Relaxed structures: amorphous Hf0.6Tb0.4O1.8 on 4H-SiC

The learned potential PET-MAD made the insulator by melting and quenching. DFT then relaxed each cell, the stacks only partly.

A periodic stack with two interfaces, and hydrogen caps where the channel is cut (C120H24Hf21O75Si120Tb14), relaxed in r2SCAN:
374
Lattice="9.2284 5.328 0 -9.2284 5.328 0 0 0 44.3413" pbc="T T T"
Si -1.596 2.694 0.011
Si 1.5 2.672 0.003
Si 3.033 5.311 0.037
Si -3.081 5.375 0.033
Si 6.089 5.351 0.014
Si 9.163 5.361 0.03
Si 1.49 7.994 0.004
Si 4.577 8.001 0.009
Si -1.598 8.06 0.013
C -0.041 1.803 0.619
C 3.024 1.77 0.616
C 1.502 4.436 0.638
C 4.576 4.425 0.614
C -4.646 4.465 0.59
C -1.555 4.46 0.629
C 7.643 4.484 0.646
C -3.109 7.137 0.641
C -0.052 7.117 0.598
C 3.038 7.106 0.616
C 6.112 7.122 0.635
C 1.484 9.777 0.622
Si -0.005 1.781 2.517
Si 3.067 1.774 2.51
Si -4.62 4.445 2.503
Si -1.537 4.443 2.515
Si 1.531 4.436 2.522
Si 4.61 4.433 2.509
Si 7.682 4.447 2.526
Si -3.082 7.111 2.518
Si -0.011 7.103 2.503
Si 3.07 7.103 2.512
Si 6.147 7.106 2.518
Si 1.529 9.77 2.515
C -1.538 0.888 3.142
C 1.538 0.888 3.142
C -6.152 3.552 3.142
C -3.076 3.552 3.142
C 0 3.552 3.142
C 3.076 3.552 3.142
C 6.152 3.552 3.142
C -4.614 6.216 3.142
C -1.538 6.216 3.142
C 1.538 6.216 3.142
C 4.614 6.216 3.142
C 0 8.88 3.142
Si -1.538 0.888 5.036
Si 1.538 0.888 5.036
Si -6.152 3.552 5.036
Si -3.076 3.552 5.036
Si 0 3.552 5.036
Si 3.076 3.552 5.036
Si 6.152 3.552 5.036
Si -4.614 6.216 5.036
Si -1.538 6.216 5.036
Si 1.538 6.216 5.036
Si 4.614 6.216 5.036
Si 0 8.88 5.036
C -3.076 1.776 5.666
C 0 1.776 5.666
C 3.076 1.776 5.666
C -7.69 4.44 5.666
C -4.614 4.44 5.666
C -1.538 4.44 5.666
C 1.538 4.44 5.666
C 4.614 4.44 5.666
C 7.69 4.44 5.666
C -3.076 7.104 5.666
C 0 7.104 5.666
C 3.076 7.104 5.666
Si -3.076 1.776 7.554
Si 0 1.776 7.554
Si 3.076 1.776 7.554
Si -7.69 4.44 7.554
Si -4.614 4.44 7.554
Si -1.538 4.44 7.554
Si 1.538 4.44 7.554
Si 4.614 4.44 7.554
Si 7.69 4.44 7.554
Si -3.076 7.104 7.554
Si 0 7.104 7.554
Si 3.076 7.104 7.554
C 0 0 8.178
C -4.614 2.664 8.178
C -1.538 2.664 8.178
C 1.538 2.664 8.178
C 4.614 2.664 8.178
C -6.152 5.328 8.178
C -3.076 5.328 8.178
C 0 5.328 8.178
C 3.076 5.328 8.178
C 6.152 5.328 8.178
C -1.538 7.992 8.178
C 1.538 7.992 8.178
Si 0 0 10.071
Si -4.614 2.664 10.071
Si -1.538 2.664 10.071
Si 1.538 2.664 10.071
Si 4.614 2.664 10.071
Si -6.152 5.328 10.071
Si -3.076 5.328 10.071
Si 0 5.328 10.071
Si 3.076 5.328 10.071
Si 6.152 5.328 10.071
Si -1.538 7.992 10.071
Si 1.538 7.992 10.071
C -3.076 1.776 10.702
C 0 1.776 10.702
C 3.076 1.776 10.702
C -7.69 4.44 10.702
C -4.614 4.44 10.702
C -1.538 4.44 10.702
C 1.538 4.44 10.702
C 4.614 4.44 10.702
C 7.69 4.44 10.702
C -3.076 7.104 10.702
C 0 7.104 10.702
C 3.076 7.104 10.702
H -3.076 1.776 11.772
H 0 1.776 11.772
H 3.076 1.776 11.772
H -7.69 4.44 11.772
H -4.614 4.44 11.772
H -1.538 4.44 11.772
H 1.538 4.44 11.772
H 4.614 4.44 11.772
H 7.69 4.44 11.772
H -3.076 7.104 11.772
H 0 7.104 11.772
H 3.076 7.104 11.772
H -3.076 1.776 15.632
H 0 1.776 15.632
H 3.076 1.776 15.632
H -7.69 4.44 15.632
H -4.614 4.44 15.632
H -1.538 4.44 15.632
H 1.538 4.44 15.632
H 4.614 4.44 15.632
H 7.69 4.44 15.632
H -3.076 7.104 15.632
H 0 7.104 15.632
H 3.076 7.104 15.632
C -3.076 1.776 16.702
C 0 1.776 16.702
C 3.076 1.776 16.702
C -7.69 4.44 16.702
C -4.614 4.44 16.702
C -1.538 4.44 16.702
C 1.538 4.44 16.702
C 4.614 4.44 16.702
C 7.69 4.44 16.702
C -3.076 7.104 16.702
C 0 7.104 16.702
C 3.076 7.104 16.702
Si 0 0 17.333
Si -4.614 2.664 17.333
Si -1.538 2.664 17.333
Si 1.538 2.664 17.333
Si 4.614 2.664 17.333
Si -6.152 5.328 17.333
Si -3.076 5.328 17.333
Si 0 5.328 17.333
Si 3.076 5.328 17.333
Si 6.152 5.328 17.333
Si -1.538 7.992 17.333
Si 1.538 7.992 17.333
C 0 0 19.227
C -4.614 2.664 19.227
C -1.538 2.664 19.227
C 1.538 2.664 19.227
C 4.614 2.664 19.227
C -6.152 5.328 19.227
C -3.076 5.328 19.227
C 0 5.328 19.227
C 3.076 5.328 19.227
C 6.152 5.328 19.227
C -1.538 7.992 19.227
C 1.538 7.992 19.227
Si -3.076 1.776 19.85
Si 0 1.776 19.85
Si 3.076 1.776 19.85
Si -7.69 4.44 19.85
Si -4.614 4.44 19.85
Si -1.538 4.44 19.85
Si 1.538 4.44 19.85
Si 4.614 4.44 19.85
Si 7.69 4.44 19.85
Si -3.076 7.104 19.85
Si 0 7.104 19.85
Si 3.076 7.104 19.85
C -3.076 1.776 21.738
C 0 1.776 21.738
C 3.076 1.776 21.738
C -7.69 4.44 21.738
C -4.614 4.44 21.738
C -1.538 4.44 21.738
C 1.538 4.44 21.738
C 4.614 4.44 21.738
C 7.69 4.44 21.738
C -3.076 7.104 21.738
C 0 7.104 21.738
C 3.076 7.104 21.738
Si -1.538 0.888 22.368
Si 1.538 0.888 22.368
Si -6.152 3.552 22.368
Si -3.076 3.552 22.368
Si 0 3.552 22.368
Si 3.076 3.552 22.368
Si 6.152 3.552 22.368
Si -4.614 6.216 22.368
Si -1.538 6.216 22.368
Si 1.538 6.216 22.368
Si 4.614 6.216 22.368
Si 0 8.88 22.368
C -1.538 0.888 24.262
C 1.538 0.888 24.262
C -6.152 3.552 24.262
C -3.076 3.552 24.262
C 0 3.552 24.262
C 3.076 3.552 24.262
C 6.152 3.552 24.262
C -4.614 6.216 24.262
C -1.538 6.216 24.262
C 1.538 6.216 24.262
C 4.614 6.216 24.262
C 0 8.88 24.262
Si -3.07 1.791 24.913
Si 0.013 1.767 24.894
Si -4.617 4.432 24.903
Si -1.533 4.437 24.881
Si 1.536 4.434 24.879
Si 4.628 4.434 24.901
Si 7.689 4.442 24.906
Si -6.139 7.103 24.894
Si -3.066 7.09 24.906
Si 0.007 7.107 24.884
Si 3.082 7.101 24.883
Si 1.543 9.76 24.887
C -1.496 4.424 26.746
C 0.075 1.736 26.785
C -3.032 1.828 26.818
C -4.623 4.408 26.801
C 1.549 4.419 26.756
C 4.671 4.42 26.791
C 7.702 4.446 26.812
C -3.018 7.044 26.801
C -6.085 7.096 26.777
C 0.039 7.115 26.774
C 3.106 7.066 26.757
C 1.571 9.731 26.769
Si 0.016 5.343 27.349
Si 3.11 5.277 27.335
Si 1.623 2.642 27.382
Si -1.414 2.671 27.409
Si -3.059 5.226 27.416
Si -6.142 5.323 27.396
Si 6.167 5.391 27.436
Si -4.521 7.961 27.445
Si -1.501 7.984 27.398
Si 1.595 7.953 27.391
Si 0.053 10.615 27.403
Si 4.599 7.964 27.463
O 1.749 2.694 29.032
O -1.125 2.753 29.035
O -3.053 4.949 29.034
O 3.076 5.231 28.951
O -6.295 5.351 29.035
O -0.032 5.413 29
O 6.195 5.629 29.053
O -4.38 7.869 29.058
O 1.722 7.925 29.076
O 4.453 7.851 29.122
O -1.45 8.007 29.05
O 0.133 10.463 29.056
Hf 0.576 3.874 30.203
Tb 7.513 4.53 30.312
Tb -1.969 6.291 30.328
Hf 1.612 9.649 30.318
Tb -2.863 2.688 30.399
Hf 2.968 6.576 30.36
Tb -5.694 7.09 30.561
O -1.136 4.344 31.217
O 1.839 5.065 31.313
O -1.866 1.103 31.617
O 0.927 2.375 31.613
O -6.389 5.227 31.574
O -3.802 6.218 31.643
O 4.5 6.84 31.634
O 2.076 7.998 31.641
O 0.136 9.961 31.703
O -2.785 9.019 32.051
O 3.962 2.955 32.509
O -1.257 6.745 32.532
O -3.125 3.514 32.596
Tb -5.233 3.704 32.598
Hf -0.134 1.037 32.762
Tb 5.78 5.532 33.011
Hf -1.53 4.625 33.191
Hf -3.489 7.455 33.151
Tb 2.035 3.359 33.302
Tb 0.737 7.321 33.325
O -0.753 2.852 33.914
O 0.477 5.121 33.875
O 1.489 1.225 33.968
O 7.652 5.835 34.322
O -2.708 5.773 34.43
O -5.791 3.459 34.644
O 4.212 5.475 34.562
O 0.392 9.059 34.694
O -2.929 8.954 34.848
O -4.865 7.149 35.012
O 1.837 6.721 35.395
Tb -7.12 5.162 35.482
O 2.418 3.647 35.599
Hf -1.178 9.688 35.659
Hf -1.325 2.23 35.824
Hf 3.844 7.095 35.809
Hf 4.463 3.846 35.94
Hf 1.036 4.992 35.867
O -3.286 2.044 36.084
Hf -3.539 6.153 36.211
O -0.066 0.652 36.345
O -0.769 4.136 36.253
O -4.519 4.69 36.986
O 4.334 5.442 37.141
O -3.703 7.927 37.284
O -1.91 6.104 37.459
O 3.016 7.833 37.561
O 0.014 8.464 37.621
O 7.264 4.639 37.66
O -7.059 5.35 37.716
O 0.969 5.282 37.866
O -1.322 2.44 38.006
Tb 5.987 6.467 38.395
Hf -1.902 7.927 38.407
Hf -0.922 4.473 38.464
Tb 0.122 0.097 38.559
Hf -5.638 4.245 38.568
Hf 1.346 7.168 38.652
O -0.448 6.639 39.474
O -4.426 2.654 39.692
O 2.044 8.825 39.811
O -2.241 4.778 39.953
O 5.455 5.108 40.072
O -5.126 5.541 40.147
O -2.711 7.968 40.225
O -1.503 0.935 40.267
O 0.106 3.609 40.263
O 2.189 6.135 40.261
O -0.425 9.287 40.382
O 2.934 3.375 40.455
O 1.335 0.886 40.575
Tb -3.797 4.118 41.244
Hf 6.954 4.417 41.179
Tb 4.202 6.351 41.25
Hf 1.61 4.555 41.284
Hf -5.987 6.996 41.286
Hf -0.294 1.968 41.394
Tb -1.461 6.451 41.38
Hf 1.245 9.597 41.469
O 1.463 2.675 42.65
O -0.128 0.114 42.697
O -1.603 2.716 42.708
O 2.951 5.231 42.743
O -6.364 5.305 42.66
O 0.089 5.324 42.667
O 5.997 5.376 42.714
O -2.965 5.458 42.75
O -4.773 7.774 42.691
O 4.579 7.986 42.715
O 1.442 8.07 42.711
O -1.672 8.238 42.724
Si 4.565 2.635 44.309
Si -6.215 5.326 44.329
Si -0.013 5.334 44.324

A periodic stack with two interfaces, and hydrogen caps where the channel is cut (C120H24Hf21O75Si120Tb14), relaxed in r2SCAN:
374
Lattice="9.2284 5.328 0 -9.2284 5.328 0 0 0 44.7162" pbc="T T T"
Si -3.051 5.343 -0.003
Si -0.017 5.383 0.064
Si 6.179 5.367 0.053
C 3.114 7.12 0.546
C 0.015 1.778 0.577
C 3.091 1.84 0.56
C -7.64 4.471 0.608
C -4.602 4.479 0.61
C -1.537 4.453 0.632
C 4.609 4.478 0.612
C 7.709 4.454 0.63
C -3.043 7.133 0.576
C 0.011 7.162 0.631
C -3.047 1.804 0.655
C 1.515 4.457 0.651
Si -3.07 1.782 2.522
Si 0.002 1.775 2.489
Si 3.077 1.788 2.488
Si -7.678 4.445 2.502
Si -4.615 4.445 2.506
Si -1.541 4.438 2.514
Si 1.534 4.437 2.522
Si 4.609 4.444 2.509
Si -3.066 7.109 2.494
Si -0.002 7.12 2.513
Si 3.086 7.105 2.486
Si -1.531 9.766 2.51
C -1.538 0.888 3.142
C 1.538 0.888 3.142
C -6.152 3.552 3.142
C -3.076 3.552 3.142
C 0 3.552 3.142
C 3.076 3.552 3.142
C 6.152 3.552 3.142
C -4.614 6.216 3.142
C -1.538 6.216 3.142
C 1.538 6.216 3.142
C 4.614 6.216 3.142
C 0 8.88 3.142
Si -1.538 0.888 5.036
Si 1.538 0.888 5.036
Si -6.152 3.552 5.036
Si -3.076 3.552 5.036
Si 0 3.552 5.036
Si 3.076 3.552 5.036
Si 6.152 3.552 5.036
Si -4.614 6.216 5.036
Si -1.538 6.216 5.036
Si 1.538 6.216 5.036
Si 4.614 6.216 5.036
Si 0 8.88 5.036
C -3.076 1.776 5.666
C 0 1.776 5.666
C 3.076 1.776 5.666
C -7.69 4.44 5.666
C -4.614 4.44 5.666
C -1.538 4.44 5.666
C 1.538 4.44 5.666
C 4.614 4.44 5.666
C 7.69 4.44 5.666
C -3.076 7.104 5.666
C 0 7.104 5.666
C 3.076 7.104 5.666
Si -3.076 1.776 7.554
Si 0 1.776 7.554
Si 3.076 1.776 7.554
Si -7.69 4.44 7.554
Si -4.614 4.44 7.554
Si -1.538 4.44 7.554
Si 1.538 4.44 7.554
Si 4.614 4.44 7.554
Si 7.69 4.44 7.554
Si -3.076 7.104 7.554
Si 0 7.104 7.554
Si 3.076 7.104 7.554
C 0 0 8.178
C -4.614 2.664 8.178
C -1.538 2.664 8.178
C 1.538 2.664 8.178
C 4.614 2.664 8.178
C -6.152 5.328 8.178
C -3.076 5.328 8.178
C 0 5.328 8.178
C 3.076 5.328 8.178
C 6.152 5.328 8.178
C -1.538 7.992 8.178
C 1.538 7.992 8.178
Si 0 0 10.071
Si -4.614 2.664 10.071
Si -1.538 2.664 10.071
Si 1.538 2.664 10.071
Si 4.614 2.664 10.071
Si -6.152 5.328 10.071
Si -3.076 5.328 10.071
Si 0 5.328 10.071
Si 3.076 5.328 10.071
Si 6.152 5.328 10.071
Si -1.538 7.992 10.071
Si 1.538 7.992 10.071
C -3.076 1.776 10.702
C 0 1.776 10.702
C 3.076 1.776 10.702
C -7.69 4.44 10.702
C -4.614 4.44 10.702
C -1.538 4.44 10.702
C 1.538 4.44 10.702
C 4.614 4.44 10.702
C 7.69 4.44 10.702
C -3.076 7.104 10.702
C 0 7.104 10.702
C 3.076 7.104 10.702
H -3.076 1.776 11.772
H 0 1.776 11.772
H 3.076 1.776 11.772
H -7.69 4.44 11.772
H -4.614 4.44 11.772
H -1.538 4.44 11.772
H 1.538 4.44 11.772
H 4.614 4.44 11.772
H 7.69 4.44 11.772
H -3.076 7.104 11.772
H 0 7.104 11.772
H 3.076 7.104 11.772
H -3.076 1.776 15.632
H 0 1.776 15.632
H 3.076 1.776 15.632
H -7.69 4.44 15.632
H -4.614 4.44 15.632
H -1.538 4.44 15.632
H 1.538 4.44 15.632
H 4.614 4.44 15.632
H 7.69 4.44 15.632
H -3.076 7.104 15.632
H 0 7.104 15.632
H 3.076 7.104 15.632
C -3.076 1.776 16.702
C 0 1.776 16.702
C 3.076 1.776 16.702
C -7.69 4.44 16.702
C -4.614 4.44 16.702
C -1.538 4.44 16.702
C 1.538 4.44 16.702
C 4.614 4.44 16.702
C 7.69 4.44 16.702
C -3.076 7.104 16.702
C 0 7.104 16.702
C 3.076 7.104 16.702
Si 0 0 17.333
Si -4.614 2.664 17.333
Si -1.538 2.664 17.333
Si 1.538 2.664 17.333
Si 4.614 2.664 17.333
Si -6.152 5.328 17.333
Si -3.076 5.328 17.333
Si 0 5.328 17.333
Si 3.076 5.328 17.333
Si 6.152 5.328 17.333
Si -1.538 7.992 17.333
Si 1.538 7.992 17.333
C 0 0 19.227
C -4.614 2.664 19.227
C -1.538 2.664 19.227
C 1.538 2.664 19.227
C 4.614 2.664 19.227
C -6.152 5.328 19.227
C -3.076 5.328 19.227
C 0 5.328 19.227
C 3.076 5.328 19.227
C 6.152 5.328 19.227
C -1.538 7.992 19.227
C 1.538 7.992 19.227
Si -3.076 1.776 19.85
Si 0 1.776 19.85
Si 3.076 1.776 19.85
Si -7.69 4.44 19.85
Si -4.614 4.44 19.85
Si -1.538 4.44 19.85
Si 1.538 4.44 19.85
Si 4.614 4.44 19.85
Si 7.69 4.44 19.85
Si -3.076 7.104 19.85
Si 0 7.104 19.85
Si 3.076 7.104 19.85
C -3.076 1.776 21.738
C 0 1.776 21.738
C 3.076 1.776 21.738
C -7.69 4.44 21.738
C -4.614 4.44 21.738
C -1.538 4.44 21.738
C 1.538 4.44 21.738
C 4.614 4.44 21.738
C 7.69 4.44 21.738
C -3.076 7.104 21.738
C 0 7.104 21.738
C 3.076 7.104 21.738
Si -1.538 0.888 22.369
Si 1.538 0.888 22.369
Si -6.152 3.552 22.369
Si -3.076 3.552 22.369
Si 0 3.552 22.369
Si 3.076 3.552 22.369
Si 6.152 3.552 22.369
Si -4.614 6.216 22.369
Si -1.538 6.216 22.369
Si 1.538 6.216 22.369
Si 4.614 6.216 22.369
Si 0 8.88 22.369
C -1.538 0.888 24.262
C 1.538 0.888 24.262
C -6.152 3.552 24.262
C -3.076 3.552 24.262
C 0 3.552 24.262
C 3.076 3.552 24.262
C 6.152 3.552 24.262
C -4.614 6.216 24.262
C -1.538 6.216 24.262
C 1.538 6.216 24.262
C 4.614 6.216 24.262
C 0 8.88 24.262
Si -4.621 4.433 24.846
Si -0.003 1.763 24.927
Si 3.059 1.773 24.914
Si -1.535 4.43 24.852
Si 1.541 4.437 24.913
Si 4.6 4.438 24.932
Si 7.688 4.443 24.924
Si -3.083 7.111 24.855
Si 0.014 7.102 24.895
Si 3.078 7.094 24.908
Si 6.154 7.079 24.924
Si 1.523 9.764 24.899
C -0.024 1.746 26.831
C -4.63 4.407 26.755
C -1.56 4.407 26.773
C 1.51 4.422 26.808
C 4.56 4.406 26.835
C 6.148 7.039 26.833
C -6.203 7.063 26.807
C -3.105 7.094 26.765
C 0.016 7.072 26.786
C 3.082 7.085 26.798
C -1.566 9.743 26.823
C 1.5 9.734 26.778
Si -3.102 5.314 27.05
Si -6.192 5.27 27.392
Si -0.03 5.299 27.388
Si -1.534 7.949 27.387
Si 4.637 7.949 27.413
Si 1.56 7.977 27.418
Si -1.568 2.618 27.458
Si 1.496 2.655 27.481
Si 6.096 5.244 27.532
Si 3.029 5.322 27.503
Si -4.68 7.94 27.455
Si -0.025 10.614 27.494
O -4.531 2.728 29.02
O -6.21 5.035 28.987
O -0.125 5.241 29.049
O -1.506 7.822 28.971
O 1.424 2.71 29.128
O -1.544 2.791 29.068
O -4.739 7.827 29.052
O 1.679 7.921 29.098
O 0.003 10.562 29.149
O 6.019 5.057 29.168
O 2.892 5.38 29.15
Tb -7.494 6.242 30.431
Hf 0.93 6.443 30.357
Hf 3.46 8.607 30.438
Tb -1.647 9.393 30.372
Hf -0.487 3.606 30.542
Tb 3.969 3.914 30.546
O -0.559 7.357 31.318
O 1.116 4.71 31.386
O -5.899 4.946 31.374
O -0.033 1.984 31.555
O 2.145 7.451 31.699
O -3.203 8.298 31.726
O 2.972 2.339 31.919
O -1.763 4.44 31.859
O -4.598 2.663 32.006
Hf -2.322 6.635 32.595
O 7.976 4.604 32.669
O 3.975 5.055 32.652
O -7.868 5.342 32.652
O -3.93 5.436 32.815
Tb 0.449 8.46 33.036
Hf -5.927 5.955 33.165
Hf -0.344 1.012 33.335
Hf -3.167 3.562 33.255
Tb 1.988 3.829 33.38
Hf 3.4 6.934 33.48
O -2.197 1.743 33.563
Tb 5.828 4.187 33.688
O -0.719 6.741 33.86
O 0.185 2.818 34.399
O -3.158 7.362 34.359
O 2.054 8.14 34.385
O 2.667 2.098 34.645
O 4.799 7.696 34.584
O 2.479 5.498 34.831
O -5.563 5.092 34.972
O -2.389 4.173 35.052
O -8.742 5.529 35.132
O 6.949 4.979 35.474
O 4.451 3.807 35.606
Tb -2.643 1.876 35.801
Tb -1.3 6.021 35.885
Hf 0.931 1.952 36.045
Tb -4.811 6.817 36.104
Tb 2.029 9.472 36.123
Hf 2.963 5.057 36.757
Hf 5.969 4.116 36.934
O 4.881 6.043 36.898
O 0.641 6.613 36.941
O -2.646 7.469 37.2
O -0.765 1.724 37.276
O 1.503 3.559 37.325
O -6.869 6.368 37.27
O 0.341 9.281 37.849
O 4.097 3.508 38.047
O -1.596 5.027 38.033
O 2.903 8.698 38.042
O -4.487 5.812 38.234
O 6.678 5.056 38.545
O 2.769 6.09 38.493
Hf 1.169 7.394 38.624
Hf 2.67 2.409 38.858
Hf 8.631 5.285 38.883
Tb -0.466 3.373 38.97
Hf -2.567 6.425 39.036
Tb 5.015 6.529 39.081
Hf -5.593 4.53 39.453
O 0.663 1.36 39.56
O -0.699 7.343 39.699
O -2.27 2.292 39.927
O 1.703 3.604 40.135
O -4.834 2.941 40.374
O -5.967 6.412 40.436
O -3.529 5.106 40.502
O 1.62 9.345 40.522
O -3.399 7.716 40.601
O -1.144 9.827 40.754
O 4.798 5.367 40.868
O 1.354 6.525 40.888
O -0.833 4.267 40.968
Hf -2.644 3.437 41.541
Hf 0.126 8.259 41.533
Hf 6.193 4.177 41.602
Tb 1.312 0.917 41.686
Hf 1.031 4.641 41.775
Hf -4.373 6.425 41.88
Tb 3.345 7.03 41.911
O 1.413 2.813 42.986
O -3.118 5.323 43.048
O -6.019 5.605 43
O -4.376 8.123 43.023
O -1.447 8.133 42.953
O -1.588 2.689 43.063
O -4.354 2.79 43.055
O 2.806 5.217 43.053
O 1.561 8.014 43.06
O 0.136 10.47 43.074
O 6.206 5.344 43.16
O -0.059 5.484 43.177
Si -1.503 8.039 44.636
Si -4.528 2.712 44.698
Si -1.525 2.674 44.687
Si 1.514 2.718 44.661
Si 4.662 2.732 44.698
Si 3.031 5.309 44.696
Si -6.116 5.388 44.67
Si 1.558 8.026 44.71
Si 0.025 10.637 44.69
